Relaxed structures from a DFT study of an adatom of Y on free-standing monolayer 2H-MoS2

They can include metastable forms and reference structures, such as a clean host or a free molecule. Learned potentials proposed many of the starting structures, and made any amorphous part.

A slab (Mo36S72Y, charge -2, net moment 1 μB), relaxed in r2SCAN+rVV10:
109
Lattice="19.0338 0 0 -9.5169 16.4837 0 0 0 19" pbc="T T F"
S 3.158 1.822 7.149
S 6.341 1.819 7.109
S 9.52 1.819 7.108
S 12.703 1.823 7.148
S 1.572 4.57 7.149
S 4.751 4.574 7.101
S 7.931 4.573 7.089
S 11.11 4.574 7.1
S 14.289 4.57 7.148
S -3.162 7.307 7.134
S -0.01 7.307 7.135
S 3.161 7.328 7.109
S 6.34 7.328 7.089
S 9.521 7.328 7.089
S 12.701 7.328 7.108
S -4.753 10.076 7.118
S -1.586 10.067 7.124
S 1.581 10.076 7.118
S 4.751 10.082 7.109
S 7.931 10.081 7.101
S 11.111 10.081 7.108
S -6.356 12.837 7.134
S -3.177 12.823 7.124
S 0.005 12.823 7.124
S 3.184 12.838 7.134
S 6.345 12.836 7.149
S 9.517 12.836 7.148
S -4.779 15.568 7.134
S -1.586 15.561 7.118
S 1.607 15.568 7.134
S 0.002 1.832 7.224
S 15.86 1.832 7.224
S -1.586 4.481 7.238
S -8.014 15.615 7.238
S 4.842 15.615 7.238
S 7.932 15.565 7.224
Mo 6.349 5.496 8.644
Mo 9.512 5.496 8.644
Mo 7.931 8.236 8.644
Mo 3.19 0.008 8.717
Mo 12.672 0.008 8.717
Mo 4.77 2.748 8.67
Mo 7.931 2.745 8.652
Mo 11.091 2.748 8.67
Mo 1.631 2.772 8.726
Mo 14.23 2.773 8.724
Mo 0.016 5.504 8.717
Mo 3.18 5.503 8.67
Mo 12.681 5.503 8.67
Mo 15.845 5.504 8.717
Mo -4.753 8.245 8.675
Mo -1.586 8.241 8.689
Mo 1.581 8.245 8.675
Mo 4.757 8.242 8.652
Mo 11.104 8.242 8.652
Mo -6.338 10.991 8.675
Mo -3.17 10.99 8.676
Mo -0.002 10.99 8.676
Mo 3.166 10.991 8.675
Mo 6.34 10.977 8.67
Mo 9.521 10.977 8.67
Mo -4.758 13.735 8.689
Mo -1.586 13.733 8.676
Mo 1.586 13.736 8.689
Mo 4.758 13.716 8.717
Mo 7.931 13.684 8.726
Mo 11.104 13.716 8.717
Mo -3.171 16.476 8.675
Mo -0.001 16.476 8.675
Mo 15.969 0.061 8.811
Mo 18.927 0.061 8.811
Mo 17.448 2.623 8.811
S 6.359 1.833 10.219
S 9.502 1.834 10.219
S 4.779 4.59 10.217
S 7.931 4.582 10.199
S 11.083 4.59 10.216
S 3.182 7.337 10.219
S 6.348 7.323 10.199
S 9.513 7.323 10.199
S 12.679 7.337 10.219
S 7.931 10.049 10.217
S -4.756 10.074 10.231
S -1.586 10.078 10.235
S 1.584 10.074 10.231
S 4.754 10.058 10.219
S 11.108 10.058 10.219
S -3.168 12.817 10.235
S -0.004 12.817 10.235
S -1.586 15.564 10.231
S 3.23 1.839 10.262
S 12.631 1.839 10.261
S -1.586 4.57 10.274
S 1.622 4.624 10.262
S 14.239 4.624 10.261
S -3.176 7.345 10.253
S 0.003 7.346 10.253
S -6.328 12.807 10.253
S 3.156 12.807 10.253
S 6.323 12.766 10.262
S 9.539 12.765 10.262
S -7.937 15.571 10.275
S -4.739 15.56 10.253
S 1.567 15.56 10.253
S 4.766 15.571 10.274
S 0.195 1.943 10.521
S 15.667 1.943 10.52
S 7.931 15.343 10.521
Y 17.447 0.915 11.911

A slab (Mo36S72Y, charge -2, net moment 5 μB), relaxed in r2SCAN+rVV10:
109
Lattice="19.0338 0 0 -9.5169 16.4837 0 0 0 19" pbc="T T F"
S 3.171 1.821 7.133
S 6.344 1.822 7.097
S 9.519 1.822 7.097
S 12.692 1.821 7.133
S 1.577 4.582 7.133
S 4.754 4.575 7.093
S 7.932 4.575 7.079
S 11.109 4.575 7.093
S 14.286 4.582 7.133
S -3.164 7.31 7.129
S -0.007 7.31 7.129
S 3.165 7.329 7.097
S 6.342 7.327 7.079
S 9.521 7.327 7.079
S 12.698 7.329 7.097
S -4.754 10.075 7.108
S -1.585 10.068 7.114
S 1.583 10.075 7.108
S 4.752 10.078 7.097
S 7.931 10.079 7.093
S 11.11 10.078 7.097
S -6.354 12.835 7.129
S -3.176 12.822 7.114
S 0.005 12.822 7.114
S 3.183 12.835 7.129
S 6.337 12.827 7.133
S 9.526 12.827 7.133
S -4.775 15.569 7.129
S -1.585 15.563 7.108
S 1.604 15.569 7.129
S -0.007 1.826 7.247
S 15.87 1.826 7.247
S -1.585 4.523 7.21
S -7.978 15.595 7.21
S 4.807 15.595 7.21
S 7.932 15.577 7.247
Mo 7.931 2.748 8.64
Mo 6.35 5.497 8.632
Mo 9.513 5.497 8.632
Mo 4.761 8.24 8.64
Mo 7.932 8.236 8.632
Mo 11.102 8.24 8.64
Mo 3.187 0.005 8.708
Mo 12.676 0.005 8.708
Mo 4.774 2.749 8.657
Mo 11.089 2.749 8.657
Mo 1.644 2.78 8.699
Mo 14.219 2.78 8.699
Mo 0.013 5.504 8.708
Mo 3.182 5.506 8.657
Mo 12.681 5.506 8.657
Mo 15.85 5.504 8.708
Mo -4.757 8.244 8.661
Mo -1.585 8.245 8.676
Mo 1.586 8.244 8.661
Mo -6.341 10.988 8.661
Mo -3.169 10.99 8.663
Mo -0.001 10.99 8.663
Mo 3.17 10.988 8.661
Mo 6.34 10.975 8.657
Mo 9.523 10.975 8.657
Mo -4.754 13.734 8.676
Mo -1.585 13.733 8.663
Mo 1.584 13.734 8.676
Mo 4.757 13.721 8.708
Mo 7.931 13.67 8.699
Mo 11.106 13.721 8.708
Mo -3.169 16.481 8.661
Mo -0.001 16.481 8.661
Mo 15.882 0.011 8.81
Mo 19.015 0.011 8.81
Mo 17.449 2.724 8.81
S 3.231 1.846 10.244
S 6.362 1.836 10.204
S 9.501 1.836 10.204
S 12.632 1.846 10.244
S 1.629 4.621 10.244
S 4.78 4.591 10.199
S 7.932 4.584 10.185
S 11.083 4.59 10.199
S 14.234 4.621 10.244
S 3.186 7.337 10.204
S 6.35 7.323 10.185
S 9.513 7.323 10.185
S 12.677 7.337 10.204
S -3.179 7.35 10.234
S 0.008 7.35 10.234
S 7.931 10.048 10.199
S -4.757 10.073 10.213
S -1.585 10.08 10.219
S 1.586 10.073 10.213
S 4.756 10.056 10.204
S 11.107 10.056 10.204
S -6.326 12.801 10.234
S -3.165 12.817 10.219
S -0.005 12.817 10.219
S 3.155 12.801 10.234
S 6.329 12.762 10.244
S 9.534 12.762 10.244
S -4.733 15.561 10.234
S -1.585 15.567 10.214
S 1.562 15.561 10.234
S -1.585 4.624 10.285
S -7.891 15.545 10.286
S 4.72 15.545 10.286
S 0.151 1.918 10.408
S 15.712 1.918 10.408
S 7.932 15.394 10.407
Y 17.449 0.915 11.921

A slab (Mo36S72Y, charge -2, net moment 3 μB), relaxed in r2SCAN+rVV10:
109
Lattice="19.0338 0 0 -9.5169 16.4837 0 0 0 19" pbc="T T F"
S 0.021 1.851 7.042
S 3.186 1.843 7.053
S 6.36 1.839 7.067
S 9.537 1.832 7.1
S 15.861 1.833 7.113
S -1.586 4.581 7.076
S 1.596 4.592 7.063
S 4.772 4.595 7.069
S 7.941 4.588 7.085
S 11.111 4.562 7.111
S 14.267 4.551 7.109
S -3.177 7.311 7.084
S 0.003 7.33 7.073
S 3.183 7.347 7.083
S 6.349 7.345 7.093
S 9.516 7.331 7.097
S 12.685 7.315 7.093
S -4.762 10.063 7.076
S -1.586 10.07 7.076
S 1.591 10.083 7.093
S 4.766 10.104 7.121
S 7.911 10.099 7.117
S 11.094 10.068 7.089
S -6.348 12.814 7.067
S -3.17 12.812 7.066
S 0.009 12.82 7.095
S 9.501 12.818 7.094
S -7.911 15.564 7.053
S -4.747 15.565 7.053
S -1.58 15.564 7.073
S 1.604 15.565 7.14
S 7.963 15.568 7.09
S 12.691 1.795 7.156
S 3.187 12.846 7.162
S 6.305 12.86 7.177
S 4.759 15.569 7.243
Mo 0.045 0.043 8.604
Mo 3.189 0.006 8.604
Mo 6.343 0 8.614
Mo 15.933 0.003 8.628
Mo -1.536 2.741 8.623
Mo 1.601 2.756 8.613
Mo 4.767 2.754 8.612
Mo 7.935 2.753 8.635
Mo 0.008 5.498 8.622
Mo 3.18 5.504 8.622
Mo 6.351 5.503 8.634
Mo 9.517 5.497 8.649
Mo 15.859 5.483 8.641
Mo -1.588 8.238 8.629
Mo 1.583 8.242 8.634
Mo 11.106 8.242 8.646
Mo 14.275 8.236 8.636
Mo -6.343 10.987 8.629
Mo -3.176 10.984 8.625
Mo -0.01 10.984 8.641
Mo -7.927 13.734 8.623
Mo -4.756 13.735 8.613
Mo -1.596 13.73 8.63
Mo -0.022 16.48 8.65
Mo 11.1 2.74 8.68
Mo 14.268 2.739 8.679
Mo 12.692 5.494 8.658
Mo 7.932 8.25 8.654
Mo 4.762 8.254 8.651
Mo 3.158 10.981 8.674
Mo 6.337 11.005 8.694
Mo 9.525 10.992 8.653
Mo 1.559 13.727 8.689
Mo 7.957 13.749 8.668
Mo 4.704 13.745 8.791
Mo 3.131 16.464 8.76
S 0.039 1.844 10.19
S 3.186 1.836 10.162
S 6.339 1.831 10.171
S 9.495 1.831 10.21
S 15.906 1.816 10.243
S -1.565 4.577 10.181
S 1.598 4.582 10.171
S 4.761 4.579 10.175
S 7.926 4.582 10.193
S 11.098 4.588 10.214
S 14.28 4.586 10.213
S -3.17 7.32 10.186
S -0.002 7.321 10.182
S 3.169 7.324 10.187
S 6.346 7.325 10.199
S 9.521 7.329 10.202
S 12.694 7.333 10.202
S -4.757 10.073 10.184
S -1.601 10.066 10.185
S 1.56 10.054 10.205
S 4.751 10.067 10.229
S 7.943 10.075 10.218
S 11.117 10.073 10.198
S -6.339 12.826 10.173
S -3.186 12.815 10.176
S -0.042 12.803 10.21
S 9.549 12.82 10.204
S -7.9 15.582 10.163
S -4.757 15.569 10.163
S -1.618 15.562 10.186
S 1.49 15.554 10.249
S 8.01 15.597 10.222
S 12.678 1.853 10.265
S 3.1 12.766 10.269
S 6.372 12.831 10.267
S 4.347 15.375 10.644
Y 6.258 16.328 11.958

A slab (Mo36S72Y, net moment 1 μB), relaxed in r2SCAN+rVV10:
109
Lattice="19.0338 0 0 -9.5169 16.4837 0 0 0 19" pbc="T T F"
S -7.935 15.565 6.242
S 3.189 1.841 6.338
S -0.021 1.875 6.322
S -6.316 12.779 6.32
S 9.501 12.795 6.344
S -4.742 15.577 6.339
S 7.903 15.567 6.346
S 6.35 1.834 6.434
S 15.849 1.839 6.43
S -1.597 4.586 6.43
S 1.59 4.604 6.403
S 4.769 4.575 6.434
S -3.175 7.324 6.45
S 0 7.333 6.436
S 3.181 7.332 6.439
S -4.756 10.058 6.43
S -1.579 10.069 6.436
S 1.592 10.076 6.443
S 4.763 10.071 6.443
S 7.937 10.062 6.437
S 11.104 10.057 6.429
S -3.148 12.811 6.403
S 0.01 12.824 6.44
S 3.173 12.825 6.443
S 6.335 12.815 6.415
S -1.584 15.578 6.435
S 4.754 15.578 6.438
S 9.517 1.834 6.461
S 12.684 1.835 6.461
S 7.934 4.576 6.461
S 11.101 4.576 6.468
S 14.27 4.58 6.458
S 6.351 7.321 6.455
S 9.518 7.318 6.46
S 12.688 7.319 6.457
S 1.586 15.575 6.456
Mo 0.047 0.03 7.797
Mo -7.883 13.758 7.794
Mo -6.402 16.452 7.823
Mo 1.585 2.725 7.906
Mo -4.778 13.745 7.906
Mo 7.956 13.75 7.921
Mo 9.507 -0.001 8.01
Mo 12.695 0.001 8.011
Mo 15.883 0.007 7.969
Mo -1.574 2.736 7.964
Mo 4.74 2.722 7.968
Mo 7.922 2.741 8.011
Mo 11.101 2.745 8.022
Mo 14.28 2.747 8.009
Mo -3.169 5.492 8.005
Mo 0.002 5.489 7.978
Mo 3.174 5.488 7.98
Mo 6.34 5.485 8.009
Mo 9.515 5.492 8.022
Mo 12.69 5.494 8.02
Mo -4.759 8.245 8.005
Mo -1.584 8.242 7.998
Mo 1.59 8.241 7.995
Mo 4.763 8.242 8.003
Mo 7.935 8.245 8.01
Mo 11.105 8.244 8.008
Mo -6.348 11.004 7.963
Mo -3.175 10.992 7.978
Mo 0.001 10.992 7.995
Mo 3.179 10.992 7.999
Mo 6.357 10.995 7.987
Mo 9.533 11.002 7.968
Mo -1.591 13.74 7.981
Mo 1.589 13.739 8.003
Mo 4.77 13.743 7.987
Mo -3.204 16.48 7.969
S 0.071 1.75 9.473
S 3.094 1.721 9.465
S 6.31 1.811 9.541
S 15.89 1.823 9.537
S 1.589 4.536 9.505
S 4.736 4.546 9.542
S -1.566 4.555 9.539
S 0.005 7.315 9.546
S 3.172 7.314 9.548
S -4.769 10.101 9.538
S -1.593 10.082 9.546
S 7.951 10.1 9.544
S 11.11 10.101 9.536
S -3.208 12.843 9.506
S -0.01 12.825 9.549
S 6.388 12.845 9.516
S -6.381 12.922 9.472
S 9.595 12.923 9.459
S -4.895 15.554 9.465
S -1.626 15.564 9.543
S 4.793 15.571 9.545
S 8.061 15.582 9.461
S 9.505 1.824 9.572
S 12.698 1.828 9.571
S 7.919 4.571 9.572
S 11.103 4.578 9.579
S 14.286 4.576 9.569
S -3.167 7.329 9.558
S 6.343 7.324 9.563
S 9.518 7.334 9.57
S 12.693 7.335 9.568
S 1.589 10.074 9.551
S 4.772 10.082 9.551
S 3.187 12.826 9.552
S 1.584 15.566 9.564
Y -8.151 15.428 10.561
S -7.483 15.821 12.758

A slab (Mo36S72Y, net moment 1 μB), relaxed in HSE06:
109
Lattice="18.902 0 0 -9.451 16.3696 0 0 0 19" pbc="T T F"
S -0.019 1.86 6.249
S -6.274 12.694 6.249
S -7.879 15.458 6.181
S 3.169 1.819 6.272
S 15.741 1.827 6.349
S -1.584 4.555 6.348
S 1.581 4.57 6.324
S -4.723 9.991 6.348
S 11.028 9.989 6.349
S -3.127 12.725 6.324
S 6.294 12.728 6.335
S 9.439 12.708 6.271
S -4.715 15.475 6.273
S 7.85 15.461 6.272
S 6.307 1.822 6.357
S 9.452 1.822 6.378
S 12.598 1.823 6.377
S 4.737 4.542 6.355
S 7.88 4.545 6.378
S 11.025 4.546 6.383
S 14.172 4.549 6.373
S -3.151 7.274 6.365
S 0.002 7.283 6.352
S 3.16 7.281 6.356
S 6.308 7.27 6.372
S 9.454 7.269 6.376
S 12.602 7.27 6.373
S -1.567 10.001 6.352
S 1.582 10.007 6.359
S 4.731 10.002 6.36
S 7.884 9.994 6.356
S 0.011 12.737 6.356
S 3.152 12.737 6.36
S -1.574 15.472 6.356
S 1.575 15.468 6.372
S 4.723 15.472 6.356
Mo 0.043 0.031 7.722
Mo -7.828 13.662 7.721
Mo 1.576 2.709 7.825
Mo -4.742 13.651 7.825
Mo 7.9 13.655 7.838
Mo -6.358 16.336 7.758
Mo 6.274 -0.001 7.886
Mo 9.443 0.001 7.919
Mo 12.608 0.002 7.919
Mo 15.771 0.009 7.882
Mo -1.563 2.72 7.877
Mo 4.712 2.705 7.886
Mo 7.869 2.724 7.922
Mo 11.026 2.728 7.93
Mo 14.182 2.73 7.917
Mo 6.298 5.449 7.919
Mo -3.146 5.455 7.912
Mo 0.003 5.453 7.888
Mo 3.153 5.451 7.892
Mo 9.451 5.455 7.93
Mo 12.603 5.457 7.927
Mo -4.724 8.189 7.912
Mo -1.572 8.186 7.905
Mo 1.58 8.185 7.903
Mo 4.731 8.186 7.911
Mo 7.881 8.188 7.919
Mo 11.03 8.188 7.917
Mo -6.302 10.927 7.877
Mo -3.151 10.917 7.888
Mo 0.003 10.917 7.903
Mo 3.158 10.917 7.907
Mo 6.313 10.919 7.897
Mo 9.468 10.925 7.882
Mo -1.578 13.646 7.892
Mo 1.579 13.645 7.911
Mo 4.738 13.648 7.898
S 0.066 1.75 9.382
S 3.078 1.723 9.378
S 6.273 1.803 9.449
S 15.778 1.814 9.44
S -1.556 4.528 9.441
S 1.578 4.51 9.41
S 4.707 4.52 9.447
S 0.006 7.267 9.446
S 3.151 7.266 9.449
S -4.732 10.028 9.441
S -1.579 10.012 9.446
S 7.895 10.028 9.447
S 11.035 10.028 9.44
S -0.007 12.736 9.449
S -6.328 12.823 9.382
S -3.18 12.752 9.411
S 6.34 12.754 9.421
S 9.523 12.827 9.37
S -4.845 15.445 9.378
S -1.608 15.457 9.447
S 4.757 15.464 9.447
S 7.996 15.475 9.37
S 9.443 1.814 9.473
S 12.61 1.817 9.471
S 7.867 4.542 9.473
S 11.028 4.548 9.478
S 14.187 4.547 9.468
S -3.143 7.279 9.458
S 6.3 7.275 9.463
S 9.454 7.283 9.471
S 12.607 7.284 9.468
S 1.579 10.005 9.451
S 4.738 10.012 9.452
S 3.165 12.738 9.453
S 1.575 15.459 9.464
Y -8.138 15.303 10.577
S -7.674 15.585 12.819

A slab (Mo36S72Y, charge +2, net moment 1 μB), relaxed in rev-vdW-DF2:
109
Lattice="19.0201 0 0 -9.5101 16.4719 0 0 0 19" pbc="T T F"
S 0.007 1.835 7.03
S 3.169 1.837 7.014
S 6.341 1.836 7.003
S 9.514 1.837 7.017
S 12.679 1.833 7.04
S -1.583 4.566 7.03
S 1.588 4.572 7.016
S 4.757 4.578 7.004
S 7.926 4.578 7.005
S 11.094 4.572 7.02
S 14.263 4.565 7.034
S -3.17 7.309 7.015
S 0.003 7.316 7.008
S 3.175 7.32 7.007
S 6.342 7.322 7.008
S 9.508 7.32 7.009
S 12.678 7.316 7.012
S -4.758 10.064 7.005
S -1.582 10.064 7.004
S 1.592 10.065 7.009
S 4.762 10.067 7.022
S 7.921 10.068 7.024
S 11.089 10.066 7.013
S -6.35 12.816 7.013
S -3.17 12.814 7.002
S 0.01 12.816 7.011
S 3.184 12.812 7.034
S 9.498 12.814 7.036
S -7.931 15.565 7.028
S -4.756 15.562 7.004
S -1.583 15.562 7.005
S 1.592 15.568 7.029
S 15.851 1.817 7.08
S 6.342 12.814 7.05
S 4.76 15.559 7.081
S 7.918 15.561 7.081
Mo 0.017 0.027 8.616
Mo 3.179 0.006 8.583
Mo 6.34 0.005 8.572
Mo 9.501 0.006 8.585
Mo 12.66 0.019 8.622
Mo -1.556 2.744 8.616
Mo 14.246 2.75 8.623
Mo 1.594 2.751 8.599
Mo 4.76 2.751 8.576
Mo 7.922 2.751 8.578
Mo 11.087 2.751 8.603
Mo 0.009 5.494 8.586
Mo 3.177 5.492 8.578
Mo 6.341 5.491 8.575
Mo 9.505 5.492 8.581
Mo 12.674 5.493 8.591
Mo 15.85 5.486 8.595
Mo -4.756 8.235 8.578
Mo -1.582 8.235 8.576
Mo 1.589 8.233 8.576
Mo 4.758 8.231 8.581
Mo 7.924 8.232 8.583
Mo 11.093 8.234 8.579
Mo -6.341 10.981 8.577
Mo -3.169 10.982 8.57
Mo 0.003 10.98 8.575
Mo 3.171 10.972 8.591
Mo 6.341 10.971 8.607
Mo 9.51 10.974 8.594
Mo -7.928 13.728 8.594
Mo -4.754 13.73 8.573
Mo -1.585 13.73 8.573
Mo 1.588 13.728 8.593
Mo 4.753 13.704 8.629
Mo 7.929 13.708 8.63
Mo 6.339 16.47 8.655
S 6.34 1.833 10.144
S 4.761 4.578 10.146
S 7.92 4.578 10.148
S -3.168 7.329 10.15
S 0.004 7.328 10.148
S 3.172 7.319 10.147
S 6.34 7.314 10.15
S -4.752 10.068 10.142
S -1.586 10.068 10.141
S 1.577 10.057 10.149
S -6.33 12.81 10.148
S -3.169 12.811 10.139
S -0.009 12.808 10.147
S -4.745 15.557 10.145
S -1.597 15.556 10.145
S 0.027 1.847 10.19
S 3.191 1.835 10.154
S 9.49 1.835 10.157
S 12.655 1.849 10.19
S 15.858 1.87 10.224
S -1.568 4.596 10.164
S 1.599 4.59 10.156
S 11.082 4.59 10.16
S 14.254 4.6 10.171
S 9.509 7.319 10.15
S 12.678 7.329 10.151
S 4.749 10.046 10.162
S 7.932 10.047 10.163
S 11.104 10.058 10.151
S 3.146 12.783 10.172
S 6.342 12.782 10.192
S 9.534 12.787 10.175
S 4.694 15.53 10.198
S 7.98 15.542 10.211
S -7.893 15.562 10.161
S 1.549 15.556 10.165
Y 15.854 0.003 11.998

A slab (Mo36S72Y, charge +1, net moment 2 μB), relaxed in rev-vdW-DF2:
109
Lattice="19.0201 0 0 -9.5101 16.4719 0 0 0 19" pbc="T T F"
S 6.337 1.824 7.14
S 9.513 1.824 7.14
S 4.75 4.573 7.135
S 7.925 4.573 7.121
S 11.1 4.573 7.136
S 3.164 7.321 7.14
S 6.338 7.322 7.121
S 9.513 7.322 7.121
S 12.686 7.321 7.14
S -4.754 10.067 7.15
S 1.584 10.067 7.149
S 4.751 10.071 7.14
S 7.925 10.072 7.136
S 11.099 10.071 7.14
S -1.585 15.555 7.149
S 3.163 1.823 7.181
S 12.687 1.823 7.181
S 1.575 4.573 7.181
S 14.275 4.573 7.181
S -3.164 7.301 7.172
S -0.006 7.301 7.171
S -1.585 10.059 7.155
S -6.355 12.826 7.172
S -3.176 12.815 7.155
S 0.006 12.815 7.155
S 3.184 12.826 7.172
S 6.337 12.821 7.182
S 9.513 12.821 7.182
S -4.775 15.562 7.172
S 1.605 15.562 7.172
S -0.015 1.821 7.3
S 15.865 1.821 7.301
S -1.585 4.519 7.253
S -7.974 15.585 7.254
S 4.804 15.585 7.254
S 7.925 15.574 7.301
Mo 6.342 0.001 8.72
Mo 9.508 0.001 8.72
Mo 7.925 2.748 8.699
Mo 4.771 2.751 8.718
Mo 11.079 2.751 8.719
Mo 3.183 5.501 8.718
Mo 6.344 5.493 8.691
Mo 9.506 5.493 8.692
Mo 12.667 5.501 8.719
Mo -4.757 8.237 8.72
Mo -1.585 8.235 8.734
Mo 1.587 8.237 8.72
Mo 4.757 8.235 8.699
Mo 7.925 8.231 8.692
Mo 11.093 8.235 8.699
Mo -6.34 10.979 8.72
Mo -3.17 10.981 8.72
Mo 0 10.981 8.72
Mo 3.17 10.979 8.72
Mo 6.337 10.965 8.719
Mo 9.513 10.965 8.719
Mo -4.755 13.727 8.734
Mo -1.585 13.727 8.72
Mo 1.585 13.727 8.734
Mo 3.179 0.005 8.77
Mo 12.671 0.005 8.77
Mo 1.635 2.774 8.771
Mo 14.215 2.774 8.772
Mo 0.009 5.496 8.77
Mo 15.842 5.496 8.77
Mo 4.754 13.716 8.77
Mo 7.925 13.669 8.773
Mo 11.096 13.717 8.77
Mo 15.863 0.007 8.877
Mo 19.007 0.007 8.877
Mo 17.435 2.731 8.877
S 3.235 1.846 10.322
S 6.358 1.837 10.28
S 9.492 1.837 10.28
S 12.615 1.845 10.323
S 1.631 4.624 10.322
S 4.779 4.59 10.277
S 7.925 4.582 10.261
S 11.071 4.59 10.278
S 14.219 4.624 10.323
S -3.179 7.346 10.31
S 0.009 7.346 10.31
S 3.185 7.333 10.28
S 6.345 7.318 10.261
S 9.505 7.318 10.261
S 12.665 7.333 10.28
S 4.752 10.047 10.28
S 7.925 10.038 10.278
S 11.098 10.047 10.28
S -4.755 10.066 10.288
S -1.585 10.073 10.292
S 1.585 10.066 10.288
S 6.32 12.747 10.323
S 9.53 12.747 10.323
S -6.322 12.791 10.31
S -3.164 12.808 10.292
S -0.006 12.808 10.292
S 3.152 12.791 10.31
S -4.728 15.552 10.31
S -1.585 15.557 10.288
S 1.558 15.552 10.31
S -1.585 4.626 10.366
S -7.881 15.532 10.367
S 4.711 15.532 10.366
S 0.174 1.931 10.485
S 15.676 1.931 10.485
S 7.925 15.355 10.485
Y 17.435 0.914 11.879

A slab (Mo36S72Y, net moment 1 μB), relaxed in rev-vdW-DF2:
109
Lattice="19.0201 0 0 -9.5101 16.4719 0 0 0 19" pbc="T T F"
S 4.754 4.573 7.149
S 7.93 4.57 7.143
S 6.34 7.322 7.139
S 9.518 7.321 7.144
S 3.168 1.821 7.195
S 6.341 1.822 7.162
S 9.518 1.822 7.164
S 12.697 1.822 7.206
S 1.575 4.577 7.191
S 11.106 4.57 7.16
S 14.281 4.566 7.207
S -3.165 7.306 7.191
S -0.009 7.305 7.187
S 3.163 7.324 7.154
S 12.691 7.319 7.166
S -4.754 10.07 7.175
S -1.589 10.063 7.177
S 1.58 10.069 7.167
S 4.75 10.072 7.154
S 7.928 10.07 7.151
S 11.103 10.071 7.163
S -6.356 12.83 7.192
S -3.18 12.817 7.181
S 0.001 12.816 7.177
S 3.18 12.827 7.186
S 6.336 12.822 7.193
S 9.517 12.819 7.197
S -4.779 15.562 7.191
S -1.588 15.555 7.173
S 1.601 15.56 7.19
S 0 1.836 7.289
S 15.875 1.815 7.321
S -1.588 4.515 7.268
S -7.997 15.597 7.279
S 4.805 15.589 7.267
S 7.92 15.559 7.294
Mo 6.339 -0.001 8.743
Mo 7.928 2.746 8.721
Mo 11.087 2.748 8.742
Mo 4.772 2.754 8.734
Mo 3.184 5.502 8.73
Mo 6.346 5.493 8.708
Mo 9.51 5.491 8.714
Mo 12.674 5.497 8.743
Mo -4.754 8.24 8.744
Mo 1.586 8.239 8.735
Mo 4.757 8.236 8.713
Mo 7.927 8.231 8.709
Mo 11.097 8.234 8.722
Mo -6.339 10.984 8.744
Mo -3.172 10.983 8.744
Mo -0.002 10.983 8.74
Mo 3.168 10.98 8.735
Mo 6.337 10.965 8.731
Mo 9.512 10.964 8.736
Mo -1.588 13.727 8.744
Mo -0.003 16.469 8.743
Mo 3.177 0.011 8.783
Mo 12.667 0.001 8.787
Mo 1.64 2.778 8.781
Mo 14.226 2.769 8.798
Mo -3.178 5.502 8.787
Mo 0.008 5.499 8.782
Mo -1.585 8.238 8.754
Mo -4.76 13.73 8.758
Mo 1.583 13.726 8.753
Mo 4.751 13.716 8.782
Mo 7.926 13.665 8.783
Mo 11.09 13.715 8.784
Mo 18.945 0.049 8.864
Mo -1.553 2.716 8.882
Mo 6.374 16.459 8.885
S 3.234 1.847 10.336
S 6.357 1.838 10.299
S 9.496 1.835 10.302
S 12.624 1.838 10.344
S 1.63 4.627 10.333
S 4.778 4.591 10.293
S 7.925 4.581 10.28
S 11.076 4.587 10.3
S 14.231 4.621 10.345
S -3.174 7.348 10.333
S 0.009 7.345 10.325
S 3.185 7.333 10.293
S 6.344 7.319 10.276
S 9.506 7.318 10.281
S 12.669 7.331 10.303
S 4.752 10.049 10.293
S 7.923 10.039 10.294
S 11.097 10.049 10.301
S -4.756 10.069 10.313
S -1.585 10.073 10.313
S 1.586 10.066 10.304
S 6.319 12.749 10.334
S 9.528 12.749 10.338
S -6.33 12.8 10.333
S -3.168 12.811 10.315
S -0.006 12.808 10.313
S 3.153 12.792 10.325
S 1.559 15.547 10.332
S -4.74 15.555 10.332
S -1.588 15.557 10.312
S -1.58 4.613 10.373
S 4.72 15.532 10.375
S -7.929 15.561 10.359
S 15.684 1.922 10.541
S 0.195 1.985 10.541
S 7.884 15.314 10.546
Y 17.489 0.889 11.861
